Relaxed structures: Im-3m Nb(110) on I41/a SrWO4(001)

11 cells of Nb(110) on 3 of SrWO4(001), with [1-13] along [100]; the film is strained by +5.0% and −1.0% in the plane and −2.8% along its normal. The learned potential PET-MAD placed the film on the substrate, for up to three pairs of terminations. DFT then relaxed up to 6 Å on each side of the interface, with the rest of the substrate held and the rest of the film rigid, and the same atoms of each slab alone.

The interface (Nb55O84Sr21W21), relaxed in r2SCAN+rVV10:
181
Lattice="5.4062 0 0 0 16.2186 0 0 0 44.8" pbc="T T F"
O 4.549 1.18 7.162
O 0.85 4.234 7.161
O 4.549 6.586 7.162
O 0.85 9.64 7.161
O 4.549 11.992 7.162
O 0.85 15.046 7.161
Sr 2.697 2.704 8.113
Sr 2.697 8.11 8.113
Sr 2.697 13.516 8.113
W 5.401 0.002 8.162
W 5.401 5.408 8.162
W 5.401 10.814 8.162
O 1.288 0.875 9.081
O 4.111 4.533 9.079
O 1.288 6.281 9.081
O 4.111 9.939 9.079
O 1.288 11.687 9.081
O 4.111 15.345 9.079
O 4.134 1.89 10.068
O 1.267 3.517 10.069
O 4.134 7.296 10.068
O 1.267 8.923 10.069
O 4.134 12.702 10.068
O 1.267 14.33 10.069
Sr 2.701 0 11.042
W 5.404 2.703 11.03
Sr 2.701 5.406 11.042
W 5.404 8.109 11.03
Sr 2.701 10.813 11.042
W 5.404 13.515 11.03
O 0.777 1.449 12.029
O 4.627 3.958 12.029
O 0.777 6.855 12.029
O 4.627 9.364 12.029
O 0.777 12.262 12.029
O 4.627 14.77 12.029
O 3.48 1.431 13.029
O 1.926 3.975 13.029
O 3.48 6.837 13.029
O 1.926 9.382 13.029
O 3.48 12.243 13.029
O 1.926 14.788 13.029
Sr 0 0 14.017
W 2.703 2.703 14.017
Sr 0 5.406 14.017
W 2.703 8.109 14.017
Sr 0 10.812 14.017
W 2.703 13.515 14.017
O 1.431 1.926 15.006
O 3.975 3.48 15.006
O 1.431 7.332 15.006
O 3.975 8.886 15.006
O 1.431 12.738 15.006
O 3.975 14.293 15.006
O 3.975 0.777 15.989
O 1.431 4.629 15.989
O 3.975 6.183 15.989
O 1.431 10.035 15.989
O 3.975 11.59 15.989
O 1.431 15.441 15.989
W 2.703 0 16.978
Sr 0 2.703 16.978
W 2.703 5.406 16.978
Sr 0 8.109 16.978
W 2.703 10.812 16.978
Sr 0 13.515 16.978
O 1.926 1.272 17.966
O 3.48 4.134 17.966
O 1.926 6.678 17.966
O 3.48 9.54 17.966
O 1.926 12.085 17.966
O 3.48 14.946 17.966
O 4.629 1.272 18.95
O 0.777 4.134 18.95
O 4.629 6.678 18.95
O 0.777 9.54 18.95
O 4.629 12.085 18.95
O 0.777 14.946 18.95
W 0 0 19.939
Sr 2.703 2.703 19.939
W 0 5.406 19.939
Sr 2.703 8.109 19.939
W 0 10.812 19.939
Sr 2.703 13.515 19.939
O 1.272 0.777 20.927
O 4.134 4.629 20.927
O 1.272 6.183 20.927
O 4.134 10.035 20.927
O 1.272 11.59 20.927
O 4.134 15.441 20.927
O 4.154 1.898 21.917
O 1.251 3.511 21.916
O 4.089 7.322 21.868
O 1.309 8.916 21.872
O 4.095 12.712 21.872
O 1.316 14.306 21.866
W 5.392 8.131 22.784
W 0.011 13.5 22.783
W 5.405 2.706 22.899
Sr 2.679 5.439 22.973
Sr 2.701 10.815 22.973
Sr 2.724 16.191 22.973
O 0.689 6.867 23.81
O 4.634 9.382 23.786
O 0.769 12.251 23.786
O 4.715 14.766 23.808
O 0.833 1.457 23.872
O 4.572 3.957 23.871
O 3.552 1.426 24.906
O 1.852 3.988 24.904
O 2.004 9.398 25.124
O 3.393 12.241 25.126
O 3.185 6.634 25.361
O 2.217 15.004 25.357
Sr 5.384 5.462 25.697
Sr 5.403 10.819 25.663
Sr 0.018 16.171 25.695
W 2.701 2.707 25.849
W 2.694 8.165 26.251
W 2.701 13.474 26.252
O 4.373 8.824 26.79
O 1.019 12.823 26.787
O 1.402 1.843 26.926
O 3.994 3.578 26.928
O 1.18 7.192 27.187
O 4.213 14.452 27.189
Nb 2.692 2.718 28.538
Nb 4.692 7.269 28.535
Nb 0.695 14.378 28.534
Nb 2.134 5.805 28.615
Nb 4.06 10.048 28.593
Nb 1.328 11.6 28.594
Nb 3.254 15.842 28.612
Nb 0.304 1.152 28.727
Nb 5.084 4.278 28.731
Nb 1.683 8.731 28.766
Nb 3.706 12.916 28.769
Nb 4.191 1.978 30.844
Nb 1.194 3.452 30.846
Nb 1.722 0.477 30.853
Nb 3.664 4.954 30.855
Nb 0.719 6.424 30.863
Nb 3.188 7.892 30.902
Nb 0.189 9.387 30.922
Nb 5.198 12.263 30.922
Nb 2.199 13.758 30.903
Nb 4.667 15.226 30.863
Nb 2.693 10.825 30.967
Nb 0.235 1.242 33.143
Nb 2.693 2.717 33.143
Nb 5.15 4.191 33.143
Nb 2.201 5.666 33.143
Nb 4.659 7.14 33.143
Nb 1.71 8.614 33.143
Nb 4.167 10.089 33.143
Nb 1.218 11.563 33.143
Nb 3.676 13.038 33.143
Nb 0.727 14.512 33.143
Nb 3.184 15.986 33.143
Nb 1.707 0.505 35.433
Nb 4.164 1.979 35.433
Nb 1.215 3.453 35.433
Nb 3.672 4.928 35.433
Nb 0.724 6.402 35.433
Nb 3.181 7.877 35.433
Nb 0.232 9.351 35.433
Nb 2.689 10.826 35.433
Nb 5.147 12.3 35.433
Nb 2.198 13.774 35.433
Nb 4.655 15.249 35.433
Nb 0.229 1.249 37.597
Nb 2.686 2.723 37.597
Nb 5.144 4.198 37.597
Nb 2.195 5.672 37.597
Nb 4.652 7.147 37.597
Nb 1.703 8.621 37.597
Nb 4.16 10.095 37.597
Nb 1.212 11.57 37.597
Nb 3.669 13.044 37.597
Nb 0.72 14.519 37.597
Nb 3.178 15.993 37.597

The strained slab of Im-3m Nb(110) alone (Nb55), relaxed in r2SCAN+rVV10:
55
Lattice="5.4062 0 0 0 16.2186 0 0 0 22.4" pbc="T T F"
Nb 0.225 1.256 6.748
Nb 2.682 2.73 6.75
Nb 5.14 4.205 6.748
Nb 2.19 5.68 6.749
Nb 4.647 7.156 6.749
Nb 1.698 8.627 6.745
Nb 4.156 10.104 6.747
Nb 1.208 11.575 6.747
Nb 3.667 13.051 6.744
Nb 0.718 14.523 6.749
Nb 3.175 15.998 6.749
Nb 1.703 0.513 8.914
Nb 4.16 1.988 8.913
Nb 1.211 3.462 8.913
Nb 3.669 4.937 8.914
Nb 0.72 6.412 8.912
Nb 3.176 7.886 8.913
Nb 0.227 9.36 8.913
Nb 2.685 10.834 8.912
Nb 5.144 12.309 8.913
Nb 2.195 13.783 8.913
Nb 4.652 15.257 8.912
Nb 0.231 1.246 11.201
Nb 2.688 2.72 11.201
Nb 5.145 4.195 11.201
Nb 2.196 5.669 11.201
Nb 4.654 7.144 11.201
Nb 1.705 8.618 11.201
Nb 4.162 10.093 11.201
Nb 1.214 11.567 11.201
Nb 3.671 13.041 11.201
Nb 0.722 14.516 11.201
Nb 3.179 15.99 11.201
Nb 1.702 0.508 13.491
Nb 4.159 1.983 13.491
Nb 1.21 3.457 13.491
Nb 3.668 4.932 13.491
Nb 0.719 6.406 13.491
Nb 3.176 7.88 13.491
Nb 0.227 9.355 13.491
Nb 2.684 10.829 13.491
Nb 5.142 12.304 13.491
Nb 2.193 13.778 13.491
Nb 4.65 15.252 13.491
Nb 0.224 1.253 15.656
Nb 2.681 2.727 15.656
Nb 5.139 4.201 15.656
Nb 2.19 5.676 15.656
Nb 4.647 7.15 15.656
Nb 1.698 8.625 15.656
Nb 4.156 10.099 15.656
Nb 1.207 11.574 15.656
Nb 3.664 13.048 15.656
Nb 0.715 14.522 15.656
Nb 3.173 15.997 15.656
